Relaxed structures from a DFT study of O at the Σ19 (331)[1-10] symmetric tilt grain boundary in fcc Cu

They can include metastable forms and reference structures, such as a clean host or a free molecule. Learned potentials proposed many of the starting structures, and made any amorphous part.

A periodic cell (Cu224O), relaxed in r2SCAN with the first 40 atoms held:
225
Lattice="10.1135 0 0 5.0567 11.0209 0 0 0 23.4153" pbc="T T T"
Cu 6.321 10.588 0.041
Cu 8.849 10.588 0.041
Cu 11.377 10.588 0.041
Cu 13.906 10.588 0.041
Cu 3.793 7.366 0.924
Cu 6.321 7.366 0.924
Cu 8.849 7.366 0.924
Cu 11.377 7.366 0.924
Cu 2.528 1.456 1.102
Cu 5.057 1.456 1.102
Cu 7.585 1.456 1.102
Cu 10.113 1.456 1.102
Cu 3.793 3.481 1.735
Cu 6.321 3.481 1.735
Cu 8.849 3.481 1.735
Cu 11.377 3.481 1.735
Cu 5.057 9.271 1.764
Cu 7.585 9.271 1.764
Cu 10.113 9.271 1.764
Cu 12.641 9.271 1.764
Cu 2.528 3.761 21.651
Cu 5.057 3.761 21.651
Cu 7.585 3.761 21.651
Cu 10.113 3.761 21.651
Cu 6.321 8.992 21.681
Cu 8.849 8.992 21.681
Cu 11.377 8.992 21.681
Cu 13.906 8.992 21.681
Cu 5.057 6.966 22.313
Cu 7.585 6.966 22.313
Cu 10.113 6.966 22.313
Cu 12.641 6.966 22.313
Cu 1.264 1.856 22.492
Cu 3.793 1.856 22.492
Cu 6.321 1.856 22.492
Cu 8.849 1.856 22.492
Cu 3.793 5.078 23.374
Cu 6.321 5.078 23.374
Cu 8.849 5.078 23.374
Cu 11.377 5.078 23.374
Cu 5.056 5.629 2.307
Cu 7.585 5.629 2.305
Cu 10.114 5.631 2.306
Cu 12.64 5.63 2.307
Cu 1.263 0.126 2.715
Cu 3.791 0.126 2.713
Cu 6.32 0.125 2.712
Cu 8.848 0.125 2.714
Cu 3.793 7.697 3.333
Cu 6.32 7.697 3.335
Cu 8.846 7.698 3.333
Cu 11.376 7.697 3.341
Cu 2.527 2.147 3.479
Cu 5.056 2.147 3.477
Cu 7.585 2.146 3.478
Cu 10.113 2.147 3.479
Cu 3.791 4.24 4.099
Cu 6.321 4.238 4.106
Cu 8.851 4.24 4.1
Cu 11.377 4.236 4.104
Cu 5.057 9.689 4.28
Cu 7.583 9.689 4.279
Cu 10.113 9.685 4.278
Cu 12.64 9.684 4.277
Cu 5.057 6.25 4.906
Cu 7.584 6.25 4.907
Cu 10.112 6.254 4.904
Cu 12.642 6.254 4.904
Cu 1.264 0.678 5.148
Cu 3.792 0.676 5.14
Cu 6.321 0.673 5.137
Cu 8.849 0.675 5.14
Cu 2.526 2.734 5.842
Cu 5.054 2.741 5.835
Cu 7.587 2.742 5.834
Cu 10.114 2.736 5.842
Cu 3.797 8.257 5.843
Cu 6.32 8.257 5.846
Cu 8.842 8.257 5.843
Cu 11.377 8.265 5.868
Cu 3.791 4.791 6.53
Cu 6.32 4.79 6.545
Cu 8.847 4.791 6.531
Cu 11.377 4.798 6.525
Cu 10.111 10.244 6.788
Cu 12.643 10.244 6.788
Cu 5.058 10.255 6.79
Cu 7.582 10.255 6.79
Cu 5.061 6.813 7.398
Cu 7.579 6.813 7.399
Cu 10.108 6.818 7.393
Cu 12.647 6.818 7.393
Cu 1.264 1.243 7.598
Cu 3.774 1.26 7.569
Cu 6.32 1.261 7.552
Cu 8.867 1.263 7.567
Cu 2.521 3.327 8.208
Cu 5.061 3.306 8.216
Cu 7.579 3.306 8.216
Cu 10.119 3.328 8.207
Cu 6.321 8.811 8.367
Cu 8.825 8.801 8.37
Cu 11.379 8.77 8.433
Cu 13.93 8.802 8.37
Cu 3.818 5.309 8.926
Cu 8.821 5.309 8.926
Cu 11.376 5.328 8.925
Cu 6.32 5.335 8.958
Cu 9.974 10.993 9.304
Cu 12.778 10.995 9.298
Cu 5.084 10.871 9.422
Cu 7.555 10.873 9.425
Cu 10.052 7.126 9.861
Cu 12.697 7.124 9.861
Cu 5.067 7.206 9.907
Cu 7.569 7.206 9.909
Cu 1.262 2.04 9.989
Cu 6.318 2.047 10.004
Cu 3.766 2.053 9.991
Cu 8.872 2.053 9.989
O 11.381 9.957 10.127
Cu 2.521 4.093 10.6
Cu 5.051 4.07 10.608
Cu 7.586 4.069 10.607
Cu 10.116 4.092 10.6
Cu 8.835 9.05 10.839
Cu 6.314 9.105 10.805
Cu 13.908 9.05 10.839
Cu 11.374 8.421 11.317
Cu 6.322 0.31 11.721
Cu 1.266 0.415 11.742
Cu 3.764 0.398 11.725
Cu 8.881 0.399 11.726
Cu 3.8 5.957 11.686
Cu 6.317 5.95 11.675
Cu 8.834 5.955 11.685
Cu 11.373 5.968 11.709
Cu 3.791 3.661 12.628
Cu 6.323 3.66 12.63
Cu 8.854 3.658 12.627
Cu 11.379 3.665 12.625
Cu 5.066 9.569 12.833
Cu 7.572 9.569 12.831
Cu 10.064 9.592 12.905
Cu 12.688 9.591 12.907
Cu 5.065 1.714 13.405
Cu 7.579 1.713 13.407
Cu 10.117 1.749 13.458
Cu 2.527 1.75 13.457
Cu 3.788 7.54 13.464
Cu 6.32 7.536 13.458
Cu 8.853 7.54 13.462
Cu 11.378 7.524 13.56
Cu 5.056 5.387 14.027
Cu 7.587 5.386 14.026
Cu 2.532 5.372 14.054
Cu 10.11 5.371 14.053
Cu 6.322 10.903 14.442
Cu 8.832 10.916 14.458
Cu 11.377 10.904 14.456
Cu 13.924 10.915 14.46
Cu 3.804 3.295 15.035
Cu 6.321 3.299 15.03
Cu 8.839 3.295 15.036
Cu 11.378 3.311 15.044
Cu 5.06 8.868 15.207
Cu 7.586 8.868 15.206
Cu 10.111 8.874 15.247
Cu 12.647 8.874 15.249
Cu 3.792 6.773 15.834
Cu 6.322 6.771 15.832
Cu 8.852 6.772 15.832
Cu 11.379 6.768 15.879
Cu 2.524 1.335 16.007
Cu 5.057 1.332 15.999
Cu 7.584 1.332 15.999
Cu 10.117 1.335 16.008
Cu 2.534 4.744 16.628
Cu 10.109 4.744 16.628
Cu 5.059 4.751 16.62
Cu 7.584 4.751 16.619
Cu 6.321 10.331 16.867
Cu 8.846 10.336 16.875
Cu 11.378 10.339 16.88
Cu 13.91 10.336 16.876
Cu 1.264 2.757 17.571
Cu 3.793 2.755 17.569
Cu 6.32 2.756 17.565
Cu 8.847 2.754 17.57
Cu 5.057 8.264 17.57
Cu 7.586 8.264 17.568
Cu 10.113 8.268 17.592
Cu 12.643 8.268 17.593
Cu 3.792 6.198 18.269
Cu 6.32 6.199 18.269
Cu 8.849 6.198 18.269
Cu 11.378 6.191 18.284
Cu 2.527 0.753 18.51
Cu 5.056 0.755 18.51
Cu 7.585 0.755 18.509
Cu 10.114 0.753 18.509
Cu 2.528 4.184 19.137
Cu 5.057 4.186 19.132
Cu 7.583 4.186 19.132
Cu 10.112 4.183 19.136
Cu 6.321 9.756 19.306
Cu 8.848 9.758 19.31
Cu 11.377 9.761 19.313
Cu 13.907 9.758 19.311
Cu 5.056 7.665 19.934
Cu 7.584 7.665 19.934
Cu 10.113 7.662 19.942
Cu 12.64 7.662 19.942
Cu 1.263 2.193 20.082
Cu 3.792 2.194 20.082
Cu 6.32 2.196 20.081
Cu 8.848 2.194 20.081
Cu 3.792 5.64 20.699
Cu 6.319 5.64 20.7
Cu 8.848 5.639 20.699
Cu 11.377 5.637 20.707
Cu 2.528 0.121 21.107
Cu 5.056 0.122 21.109
Cu 7.585 0.122 21.108
Cu 10.113 0.121 21.107

A periodic cell (Cu223O), relaxed in r2SCAN with the first 40 atoms held:
224
Lattice="10.1135 0 0 5.0567 11.0209 0 0 0 23.4153" pbc="T T T"
Cu 6.321 10.588 0.041
Cu 8.849 10.588 0.041
Cu 11.377 10.588 0.041
Cu 13.906 10.588 0.041
Cu 3.793 7.366 0.924
Cu 6.321 7.366 0.924
Cu 8.849 7.366 0.924
Cu 11.377 7.366 0.924
Cu 2.528 1.456 1.102
Cu 5.057 1.456 1.102
Cu 7.585 1.456 1.102
Cu 10.113 1.456 1.102
Cu 3.793 3.481 1.735
Cu 6.321 3.481 1.735
Cu 8.849 3.481 1.735
Cu 11.377 3.481 1.735
Cu 5.057 9.271 1.764
Cu 7.585 9.271 1.764
Cu 10.113 9.271 1.764
Cu 12.641 9.271 1.764
Cu 2.528 3.761 21.651
Cu 5.057 3.761 21.651
Cu 7.585 3.761 21.651
Cu 10.113 3.761 21.651
Cu 6.321 8.992 21.681
Cu 8.849 8.992 21.681
Cu 11.377 8.992 21.681
Cu 13.906 8.992 21.681
Cu 5.057 6.966 22.313
Cu 7.585 6.966 22.313
Cu 10.113 6.966 22.313
Cu 12.641 6.966 22.313
Cu 1.264 1.856 22.492
Cu 3.793 1.856 22.492
Cu 6.321 1.856 22.492
Cu 8.849 1.856 22.492
Cu 3.793 5.078 23.374
Cu 6.321 5.078 23.374
Cu 8.849 5.078 23.374
Cu 11.377 5.078 23.374
Cu 5.057 5.63 2.308
Cu 7.585 5.63 2.314
Cu 10.112 5.629 2.317
Cu 12.641 5.63 2.314
Cu 1.262 0.129 2.72
Cu 3.791 0.129 2.718
Cu 6.319 0.129 2.718
Cu 8.848 0.129 2.719
Cu 3.789 7.698 3.34
Cu 6.322 7.697 3.34
Cu 8.851 7.696 3.343
Cu 11.375 7.697 3.342
Cu 2.527 2.157 3.483
Cu 5.056 2.155 3.484
Cu 7.584 2.157 3.481
Cu 10.112 2.157 3.485
Cu 3.793 4.246 4.113
Cu 6.319 4.247 4.112
Cu 8.848 4.247 4.123
Cu 11.378 4.246 4.124
Cu 5.055 9.691 4.287
Cu 7.585 9.691 4.286
Cu 10.112 9.691 4.286
Cu 12.639 9.69 4.286
Cu 5.056 6.258 4.916
Cu 7.587 6.257 4.926
Cu 10.113 6.255 4.935
Cu 12.639 6.257 4.926
Cu 1.263 0.693 5.149
Cu 3.79 0.69 5.145
Cu 6.322 0.692 5.144
Cu 8.848 0.693 5.148
Cu 7.582 2.756 5.849
Cu 2.529 2.755 5.852
Cu 5.056 2.752 5.853
Cu 10.112 2.757 5.854
Cu 6.323 8.259 5.857
Cu 8.852 8.257 5.862
Cu 11.373 8.258 5.862
Cu 13.901 8.259 5.857
Cu 3.79 4.813 6.556
Cu 6.319 4.813 6.555
Cu 8.848 4.815 6.583
Cu 11.375 4.815 6.584
Cu 5.055 10.269 6.787
Cu 7.583 10.271 6.789
Cu 10.112 10.27 6.785
Cu 12.641 10.271 6.787
Cu 5.055 6.829 7.417
Cu 7.596 6.823 7.435
Cu 12.629 6.823 7.436
Cu 10.113 6.82 7.453
Cu 1.262 1.27 7.597
Cu 3.793 1.264 7.588
Cu 6.317 1.263 7.586
Cu 8.847 1.272 7.594
Cu 2.523 3.355 8.226
Cu 5.054 3.352 8.219
Cu 7.586 3.356 8.223
Cu 10.111 3.363 8.233
Cu 6.325 8.815 8.363
Cu 8.849 8.832 8.365
Cu 11.377 8.832 8.365
Cu 13.9 8.815 8.362
Cu 3.788 5.38 8.978
Cu 6.321 5.379 8.977
Cu 8.883 5.333 9.059
Cu 11.342 5.334 9.059
Cu 5.055 10.874 9.352
Cu 7.578 10.905 9.392
Cu 10.111 10.904 9.387
Cu 12.645 10.906 9.392
Cu 1.27 2.083 9.95
Cu 8.832 2.08 9.944
Cu 5.053 7.248 9.939
Cu 7.593 7.247 9.944
Cu 12.628 7.247 9.946
Cu 10.11 7.264 9.945
Cu 3.787 2.024 9.973
Cu 6.314 2.024 9.972
Cu 2.564 4.07 10.598
Cu 5.053 4.056 10.601
Cu 7.542 4.07 10.595
Cu 6.315 9.155 10.773
Cu 8.845 9.174 10.772
Cu 11.374 9.175 10.771
Cu 13.904 9.157 10.772
O 10.103 2.253 11.535
Cu 8.866 5.91 11.626
Cu 11.344 5.904 11.624
Cu 1.313 0.393 11.742
Cu 8.823 0.397 11.744
Cu 3.784 5.942 11.669
Cu 6.316 5.942 11.668
Cu 3.812 0.43 11.759
Cu 6.321 0.431 11.759
Cu 3.798 3.638 12.627
Cu 6.325 3.638 12.626
Cu 8.859 3.657 12.566
Cu 11.382 3.656 12.576
Cu 7.59 9.546 12.803
Cu 10.117 9.54 12.803
Cu 12.645 9.546 12.802
Cu 5.061 9.553 12.805
Cu 3.8 7.526 13.449
Cu 6.324 7.526 13.45
Cu 8.851 7.513 13.418
Cu 11.387 7.512 13.414
Cu 2.552 1.742 13.504
Cu 5.063 1.743 13.484
Cu 7.574 1.745 13.502
Cu 10.12 1.725 13.549
Cu 2.521 5.361 13.987
Cu 5.061 5.378 14.018
Cu 7.602 5.359 13.984
Cu 10.118 5.376 13.981
Cu 6.335 10.866 14.429
Cu 8.859 10.87 14.425
Cu 11.38 10.87 14.424
Cu 13.903 10.866 14.428
Cu 8.85 3.328 15.028
Cu 11.386 3.326 15.032
Cu 3.802 3.317 15.054
Cu 6.32 3.318 15.052
Cu 5.062 8.848 15.193
Cu 7.596 8.843 15.186
Cu 10.12 8.839 15.179
Cu 12.642 8.842 15.186
Cu 3.791 6.753 15.816
Cu 6.332 6.752 15.815
Cu 8.855 6.754 15.808
Cu 11.38 6.754 15.808
Cu 2.532 1.317 15.996
Cu 5.061 1.314 15.994
Cu 7.59 1.319 15.993
Cu 10.118 1.318 15.987
Cu 2.532 4.749 16.628
Cu 7.59 4.75 16.627
Cu 10.118 4.75 16.624
Cu 5.061 4.753 16.632
Cu 6.327 10.314 16.855
Cu 8.853 10.315 16.851
Cu 11.381 10.316 16.85
Cu 13.908 10.313 16.855
Cu 1.268 2.75 17.561
Cu 3.795 2.747 17.565
Cu 6.324 2.748 17.563
Cu 8.853 2.751 17.558
Cu 5.059 8.251 17.556
Cu 7.588 8.254 17.558
Cu 10.116 8.254 17.552
Cu 12.644 8.254 17.558
Cu 3.795 6.196 18.269
Cu 6.323 6.196 18.268
Cu 8.851 6.196 18.263
Cu 11.38 6.196 18.263
Cu 2.531 0.743 18.495
Cu 5.059 0.742 18.497
Cu 7.588 0.743 18.494
Cu 10.116 0.745 18.487
Cu 2.531 4.179 19.133
Cu 5.059 4.18 19.132
Cu 7.588 4.181 19.133
Cu 10.117 4.181 19.132
Cu 8.85 9.749 19.296
Cu 11.379 9.75 19.297
Cu 6.321 9.751 19.298
Cu 13.908 9.751 19.298
Cu 5.057 7.664 19.93
Cu 7.585 7.664 19.93
Cu 10.113 7.663 19.927
Cu 12.642 7.664 19.93
Cu 1.266 2.186 20.075
Cu 3.795 2.186 20.076
Cu 6.324 2.186 20.077
Cu 8.852 2.186 20.075
Cu 3.793 5.639 20.698
Cu 6.321 5.639 20.698
Cu 8.85 5.64 20.696
Cu 11.378 5.641 20.696
Cu 2.528 0.118 21.099
Cu 5.057 0.117 21.102
Cu 7.586 0.118 21.099
Cu 10.114 0.12 21.098

A slab (Cu224O), relaxed in r2SCAN with the first 40 atoms held:
225
Lattice="10.1135 0 0 5.0567 11.0209 0 0 0 35.09" pbc="T T F"
Cu 2.552 3.727 16.193
Cu 5.08 3.727 16.193
Cu 7.609 3.727 16.193
Cu 10.136 3.727 16.193
Cu 6.344 9.017 16.222
Cu 8.873 9.017 16.222
Cu 11.401 9.017 16.222
Cu 13.929 9.017 16.222
Cu 5.08 7.002 16.866
Cu 7.609 7.002 16.866
Cu 10.136 7.002 16.866
Cu 12.665 7.002 16.866
Cu 1.288 1.802 16.977
Cu 3.816 1.802 16.977
Cu 6.344 1.802 16.977
Cu 8.873 1.802 16.977
Cu 3.816 5.092 17.889
Cu 6.344 5.092 17.889
Cu 8.873 5.092 17.889
Cu 11.401 5.092 17.889
Cu 6.344 10.6 18.014
Cu 8.873 10.6 18.014
Cu 11.401 10.6 18.014
Cu 13.929 10.6 18.014
Cu 3.816 7.354 18.901
Cu 6.344 7.354 18.901
Cu 8.873 7.354 18.901
Cu 11.401 7.354 18.901
Cu 2.552 1.525 19.023
Cu 5.08 1.525 19.023
Cu 7.609 1.525 19.023
Cu 10.136 1.525 19.023
Cu 3.816 3.534 19.698
Cu 6.344 3.534 19.698
Cu 8.873 3.534 19.698
Cu 11.401 3.534 19.698
Cu 5.08 9.261 19.727
Cu 7.609 9.261 19.727
Cu 10.136 9.261 19.727
Cu 12.665 9.261 19.727
Cu 1.319 0.41 6.471
Cu 3.847 0.41 6.471
Cu 6.375 0.409 6.471
Cu 8.904 0.409 6.471
Cu 5.112 5.939 6.474
Cu 7.64 5.939 6.474
Cu 10.169 5.939 6.474
Cu 12.697 5.939 6.474
Cu 3.847 3.918 7.165
Cu 6.376 3.918 7.165
Cu 8.904 3.918 7.165
Cu 11.433 3.918 7.165
Cu 5.111 9.425 7.181
Cu 7.639 9.425 7.18
Cu 10.167 9.425 7.18
Cu 12.696 9.425 7.181
Cu 2.581 1.919 7.945
Cu 5.109 1.919 7.945
Cu 7.638 1.919 7.946
Cu 10.166 1.919 7.945
Cu 3.845 7.439 7.967
Cu 6.374 7.439 7.967
Cu 8.902 7.439 7.967
Cu 11.43 7.439 7.967
Cu 2.579 5.369 8.825
Cu 5.108 5.369 8.826
Cu 7.636 5.369 8.825
Cu 10.164 5.369 8.825
Cu 6.371 10.886 8.838
Cu 8.899 10.886 8.837
Cu 11.428 10.886 8.838
Cu 13.956 10.886 8.838
Cu 3.841 3.312 9.616
Cu 6.369 3.312 9.617
Cu 8.898 3.312 9.616
Cu 11.426 3.312 9.616
Cu 5.105 8.856 9.646
Cu 7.634 8.856 9.646
Cu 10.162 8.856 9.646
Cu 12.69 8.856 9.646
Cu 3.84 6.825 10.445
Cu 6.368 6.826 10.445
Cu 8.897 6.826 10.445
Cu 11.425 6.825 10.445
Cu 2.575 1.298 10.457
Cu 5.103 1.298 10.457
Cu 7.632 1.298 10.457
Cu 10.16 1.298 10.457
Cu 2.573 4.76 11.241
Cu 5.101 4.759 11.242
Cu 7.629 4.759 11.241
Cu 10.158 4.76 11.241
Cu 6.366 10.312 11.305
Cu 8.894 10.312 11.305
Cu 11.422 10.312 11.305
Cu 13.951 10.312 11.305
Cu 1.306 2.724 12.088
Cu 3.834 2.723 12.088
Cu 6.362 2.723 12.088
Cu 8.89 2.724 12.087
Cu 5.099 8.294 12.1
Cu 7.628 8.294 12.1
Cu 10.156 8.294 12.1
Cu 12.684 8.294 12.1
Cu 3.831 6.22 12.858
Cu 6.36 6.22 12.858
Cu 8.888 6.22 12.858
Cu 11.416 6.22 12.858
Cu 2.567 0.719 12.972
Cu 5.095 0.718 12.972
Cu 7.624 0.719 12.972
Cu 10.152 0.719 12.972
Cu 2.564 4.173 13.688
Cu 5.093 4.173 13.689
Cu 7.621 4.173 13.688
Cu 10.149 4.173 13.688
Cu 6.357 9.753 13.807
Cu 8.885 9.753 13.808
Cu 11.414 9.753 13.808
Cu 13.942 9.753 13.807
Cu 5.091 7.68 14.487
Cu 7.619 7.68 14.487
Cu 10.147 7.68 14.487
Cu 12.676 7.68 14.487
Cu 1.299 2.161 14.576
Cu 3.828 2.161 14.576
Cu 6.356 2.161 14.576
Cu 8.885 2.161 14.575
Cu 3.822 5.636 15.271
Cu 6.35 5.636 15.271
Cu 8.878 5.636 15.271
Cu 11.406 5.636 15.271
Cu 2.557 0.104 15.591
Cu 5.085 0.103 15.592
Cu 7.614 0.103 15.591
Cu 10.142 0.103 15.59
Cu 5.082 5.648 20.293
Cu 7.61 5.65 20.298
Cu 12.666 5.65 20.297
Cu 10.138 5.651 20.3
Cu 1.29 0.156 20.623
Cu 3.818 0.156 20.625
Cu 6.345 0.156 20.624
Cu 8.873 0.156 20.623
Cu 3.816 7.695 21.318
Cu 6.345 7.695 21.318
Cu 8.875 7.694 21.323
Cu 11.4 7.694 21.324
Cu 2.552 2.192 21.416
Cu 5.081 2.192 21.414
Cu 7.611 2.192 21.415
Cu 10.138 2.192 21.414
Cu 3.817 4.272 22.093
Cu 6.345 4.272 22.092
Cu 8.874 4.274 22.09
Cu 11.402 4.273 22.09
Cu 5.082 9.71 22.212
Cu 7.613 9.707 22.215
Cu 10.138 9.707 22.219
Cu 12.664 9.708 22.216
Cu 5.082 6.259 22.916
Cu 7.611 6.26 22.922
Cu 10.139 6.262 22.938
Cu 12.666 6.26 22.921
Cu 1.29 0.733 23.04
Cu 3.82 0.731 23.04
Cu 6.346 0.731 23.04
Cu 8.875 0.732 23.039
Cu 2.56 2.806 23.799
Cu 5.085 2.802 23.801
Cu 7.61 2.806 23.799
Cu 10.141 2.807 23.797
Cu 3.818 8.261 23.811
Cu 6.349 8.261 23.811
Cu 8.88 8.259 23.831
Cu 11.402 8.259 23.831
Cu 3.821 4.831 24.584
Cu 6.348 4.831 24.584
Cu 8.878 4.833 24.581
Cu 11.404 4.833 24.581
Cu 5.084 10.301 24.661
Cu 7.616 10.298 24.662
Cu 10.141 10.294 24.67
Cu 12.666 10.298 24.662
Cu 1.297 1.329 25.447
Cu 8.874 1.329 25.447
Cu 5.085 6.827 25.429
Cu 7.614 6.827 25.432
Cu 12.67 6.827 25.432
Cu 3.822 1.325 25.456
Cu 6.35 1.324 25.456
Cu 10.142 6.843 25.493
Cu 2.557 3.381 26.224
Cu 5.086 3.378 26.226
Cu 7.614 3.38 26.223
Cu 10.142 3.378 26.221
Cu 6.351 8.861 26.257
Cu 8.881 8.86 26.303
Cu 11.403 8.86 26.303
Cu 13.934 8.861 26.257
Cu 3.825 5.418 27.093
Cu 6.347 5.418 27.093
Cu 8.876 5.419 27.089
Cu 11.41 5.419 27.089
Cu 7.613 10.933 27.142
Cu 10.144 10.932 27.131
Cu 12.675 10.933 27.141
Cu 5.087 10.959 27.115
Cu 1.293 1.931 27.888
Cu 3.822 1.92 27.889
Cu 6.352 1.92 27.89
Cu 8.88 1.93 27.889
Cu 5.087 7.398 27.91
Cu 7.58 7.397 27.881
Cu 12.708 7.398 27.88
Cu 10.144 7.314 28.052
Cu 2.561 3.933 28.589
Cu 5.087 3.93 28.591
Cu 7.613 3.933 28.589
Cu 10.143 3.941 28.588
Cu 6.324 9.435 28.595
Cu 13.967 9.437 28.594
Cu 8.785 9.472 28.697
Cu 11.507 9.473 28.698
O 10.146 8.528 29.517

A slab (Cu224O), relaxed in r2SCAN with the first 40 atoms held:
225
Lattice="10.1135 0 0 5.0567 11.0209 0 0 0 35.09" pbc="T T F"
Cu 2.552 3.727 16.193
Cu 5.08 3.727 16.193
Cu 7.609 3.727 16.193
Cu 10.136 3.727 16.193
Cu 6.344 9.017 16.222
Cu 8.873 9.017 16.222
Cu 11.401 9.017 16.222
Cu 13.929 9.017 16.222
Cu 5.08 7.002 16.866
Cu 7.609 7.002 16.866
Cu 10.136 7.002 16.866
Cu 12.665 7.002 16.866
Cu 1.288 1.802 16.977
Cu 3.816 1.802 16.977
Cu 6.344 1.802 16.977
Cu 8.873 1.802 16.977
Cu 3.816 5.092 17.889
Cu 6.344 5.092 17.889
Cu 8.873 5.092 17.889
Cu 11.401 5.092 17.889
Cu 6.344 10.6 18.014
Cu 8.873 10.6 18.014
Cu 11.401 10.6 18.014
Cu 13.929 10.6 18.014
Cu 3.816 7.354 18.901
Cu 6.344 7.354 18.901
Cu 8.873 7.354 18.901
Cu 11.401 7.354 18.901
Cu 2.552 1.525 19.023
Cu 5.08 1.525 19.023
Cu 7.609 1.525 19.023
Cu 10.136 1.525 19.023
Cu 3.816 3.534 19.698
Cu 6.344 3.534 19.698
Cu 8.873 3.534 19.698
Cu 11.401 3.534 19.698
Cu 5.08 9.261 19.727
Cu 7.609 9.261 19.727
Cu 10.136 9.261 19.727
Cu 12.665 9.261 19.727
Cu 1.317 0.412 6.47
Cu 3.845 0.412 6.471
Cu 6.374 0.413 6.47
Cu 8.902 0.413 6.47
Cu 5.11 5.942 6.475
Cu 7.638 5.942 6.474
Cu 10.167 5.942 6.475
Cu 12.695 5.942 6.475
Cu 3.846 3.921 7.165
Cu 6.374 3.921 7.165
Cu 8.902 3.921 7.165
Cu 11.431 3.921 7.165
Cu 5.109 9.428 7.18
Cu 7.637 9.428 7.18
Cu 10.166 9.428 7.18
Cu 12.694 9.428 7.181
Cu 2.579 1.922 7.945
Cu 5.108 1.922 7.945
Cu 7.636 1.922 7.945
Cu 10.165 1.922 7.945
Cu 3.844 7.443 7.968
Cu 6.372 7.443 7.968
Cu 8.9 7.443 7.968
Cu 11.429 7.443 7.968
Cu 2.578 5.372 8.826
Cu 5.106 5.372 8.826
Cu 7.634 5.372 8.825
Cu 10.163 5.372 8.826
Cu 6.37 10.889 8.837
Cu 8.898 10.889 8.837
Cu 11.426 10.889 8.837
Cu 13.955 10.889 8.837
Cu 3.84 3.315 9.617
Cu 6.368 3.315 9.616
Cu 8.896 3.315 9.616
Cu 11.425 3.315 9.616
Cu 5.104 8.859 9.646
Cu 7.632 8.859 9.646
Cu 10.161 8.859 9.646
Cu 12.689 8.859 9.646
Cu 3.839 6.828 10.446
Cu 6.367 6.828 10.445
Cu 8.896 6.828 10.445
Cu 11.424 6.828 10.445
Cu 2.574 1.301 10.456
Cu 5.102 1.301 10.457
Cu 7.63 1.301 10.456
Cu 10.159 1.301 10.457
Cu 2.572 4.762 11.241
Cu 5.1 4.762 11.241
Cu 7.628 4.762 11.241
Cu 10.157 4.762 11.242
Cu 6.364 10.315 11.305
Cu 8.893 10.315 11.304
Cu 11.421 10.314 11.304
Cu 13.95 10.315 11.304
Cu 1.305 2.725 12.088
Cu 3.833 2.725 12.088
Cu 6.362 2.725 12.088
Cu 8.89 2.725 12.088
Cu 5.098 8.296 12.099
Cu 7.627 8.296 12.1
Cu 10.155 8.296 12.1
Cu 12.683 8.296 12.1
Cu 3.83 6.222 12.859
Cu 6.359 6.222 12.858
Cu 8.887 6.223 12.858
Cu 11.415 6.223 12.859
Cu 2.566 0.72 12.972
Cu 5.095 0.72 12.972
Cu 7.623 0.72 12.971
Cu 10.151 0.72 12.972
Cu 2.564 4.174 13.688
Cu 5.092 4.174 13.688
Cu 7.621 4.174 13.688
Cu 10.149 4.174 13.689
Cu 6.356 9.754 13.807
Cu 8.885 9.755 13.807
Cu 11.413 9.755 13.807
Cu 13.942 9.755 13.807
Cu 5.09 7.681 14.487
Cu 7.619 7.681 14.488
Cu 10.147 7.682 14.487
Cu 12.676 7.681 14.487
Cu 1.299 2.162 14.575
Cu 3.828 2.162 14.575
Cu 6.356 2.162 14.575
Cu 8.884 2.162 14.575
Cu 3.822 5.636 15.271
Cu 6.35 5.636 15.271
Cu 8.878 5.637 15.271
Cu 11.407 5.636 15.272
Cu 2.557 0.104 15.59
Cu 5.085 0.104 15.592
Cu 7.614 0.104 15.59
Cu 10.142 0.104 15.592
Cu 5.081 5.648 20.298
Cu 7.61 5.647 20.298
Cu 10.138 5.647 20.298
Cu 12.666 5.647 20.299
Cu 1.289 0.16 20.626
Cu 3.817 0.157 20.622
Cu 6.346 0.157 20.623
Cu 8.874 0.16 20.627
Cu 3.817 7.695 21.317
Cu 6.345 7.695 21.317
Cu 8.874 7.694 21.317
Cu 11.401 7.695 21.317
Cu 2.551 2.19 21.417
Cu 5.081 2.191 21.415
Cu 7.611 2.19 21.417
Cu 10.138 2.189 21.425
Cu 3.817 4.266 22.094
Cu 6.346 4.266 22.094
Cu 8.874 4.263 22.098
Cu 11.401 4.263 22.099
Cu 5.081 9.716 22.21
Cu 7.607 9.711 22.211
Cu 10.137 9.713 22.213
Cu 12.668 9.711 22.21
Cu 5.082 6.255 22.916
Cu 7.61 6.255 22.915
Cu 10.138 6.251 22.915
Cu 12.666 6.254 22.915
Cu 3.816 0.732 23.04
Cu 6.348 0.732 23.039
Cu 1.291 0.734 23.055
Cu 8.872 0.734 23.056
Cu 2.554 2.798 23.809
Cu 5.084 2.799 23.801
Cu 7.614 2.797 23.809
Cu 10.141 2.794 23.825
Cu 3.821 8.262 23.806
Cu 6.344 8.262 23.806
Cu 8.876 8.261 23.804
Cu 11.404 8.261 23.804
Cu 3.816 4.822 24.582
Cu 6.35 4.822 24.582
Cu 8.875 4.822 24.588
Cu 11.406 4.822 24.588
Cu 5.084 10.302 24.66
Cu 7.615 10.296 24.66
Cu 10.14 10.296 24.665
Cu 12.666 10.295 24.66
Cu 5.084 6.822 25.422
Cu 7.612 6.826 25.417
Cu 10.141 6.827 25.413
Cu 12.67 6.826 25.417
Cu 1.296 1.331 25.5
Cu 3.824 1.323 25.453
Cu 6.346 1.323 25.453
Cu 8.873 1.331 25.5
Cu 2.541 3.366 26.244
Cu 5.084 3.384 26.214
Cu 7.627 3.366 26.244
Cu 10.141 3.38 26.256
Cu 6.353 8.846 26.258
Cu 8.881 8.839 26.262
Cu 11.402 8.839 26.261
Cu 13.93 8.846 26.258
Cu 3.82 5.431 27.077
Cu 6.35 5.431 27.077
Cu 8.881 5.437 27.079
Cu 11.402 5.438 27.079
Cu 5.086 10.894 27.107
Cu 7.627 10.925 27.13
Cu 10.143 10.921 27.134
Cu 12.659 10.924 27.13
Cu 3.831 1.92 27.877
Cu 6.34 1.919 27.877
Cu 5.086 7.399 27.903
Cu 7.613 7.39 27.908
Cu 10.143 7.373 27.925
Cu 12.673 7.389 27.908
Cu 1.333 1.848 28.036
Cu 8.838 1.849 28.033
Cu 5.086 3.935 28.575
Cu 2.601 3.979 28.58
Cu 7.572 3.978 28.581
Cu 10.143 4.059 28.639
Cu 6.357 9.406 28.609
Cu 8.883 9.399 28.61
Cu 11.405 9.399 28.61
Cu 13.931 9.406 28.608
O 10.142 2.334 29.322
